Relaxed structures: P-3m1 Ge2Sb2Te5(0001) on P42/nmc HfO2(101)

3 cells of Ge2Sb2Te5(0001) on 2 of HfO2(101), with [01-10] along [010]; the film is strained by −1.6% and −3.0% in the plane and +2.4% along its normal. The learned potential PET-MAD placed the film on the substrate, for up to three pairs of terminations. DFT then relaxed up to 6 Å on each side of the interface, with the rest of the substrate held and the rest of the film rigid, and the same atoms of each slab alone.

The strained slab of P-3m1 Ge2Sb2Te5(0001) alone (12 Ge, 12 Sb and 30 Te atoms), relaxed in r2SCAN+rVV10:
54
Lattice="-7.1284 0 0 -3.5642 -6.265 0 0 0 46.08" pbc="T T F"
Te -5.672 -4.251 6.905
Te -2.108 -2.163 6.905
Te -5.67 -0.075 6.906
Sb -3.278 -4.248 8.654
Sb -6.842 -2.16 8.652
Sb -3.278 -0.072 8.656
Te -8.022 -4.248 10.72
Te -4.458 -2.16 10.721
Te -0.894 -0.072 10.72
Ge -5.628 -4.253 12.413
Ge -2.064 -2.165 12.413
Ge -5.628 -0.077 12.413
Te -3.25 -4.25 14.169
Te -6.814 -2.161 14.169
Te -3.25 -0.073 14.169
Ge -8.003 -4.254 15.928
Ge -4.439 -2.165 15.928
Ge -0.874 -0.077 15.928
Te -5.622 -4.25 17.625
Te -2.057 -2.162 17.625
Te -5.622 -0.073 17.625
Sb -3.241 -4.253 19.699
Sb -6.805 -2.165 19.699
Sb -3.241 -0.077 19.699
Te -7.983 -4.25 21.444
Te -4.419 -2.162 21.444
Te -0.855 -0.073 21.444
Te -5.644 -4.251 24.637
Te -2.08 -2.163 24.637
Te -5.644 -0.075 24.637
Sb -3.258 -4.25 26.382
Sb -6.823 -2.162 26.382
Sb -3.258 -0.074 26.382
Te -8.01 -4.251 28.459
Te -4.445 -2.163 28.459
Te -0.881 -0.074 28.459
Ge -5.628 -4.253 30.156
Ge -2.064 -2.165 30.156
Ge -5.628 -0.077 30.156
Te -3.25 -4.25 31.911
Te -6.814 -2.161 31.911
Te -3.25 -0.073 31.911
Ge -8.003 -4.254 33.67
Ge -4.439 -2.165 33.67
Ge -0.874 -0.077 33.67
Te -5.609 -4.248 35.364
Te -2.045 -2.16 35.364
Te -5.609 -0.071 35.364
Sb -3.218 -4.25 37.427
Sb -6.782 -2.162 37.427
Sb -3.218 -0.074 37.427
Te -7.957 -4.248 39.175
Te -4.393 -2.159 39.175
Te -0.829 -0.071 39.175
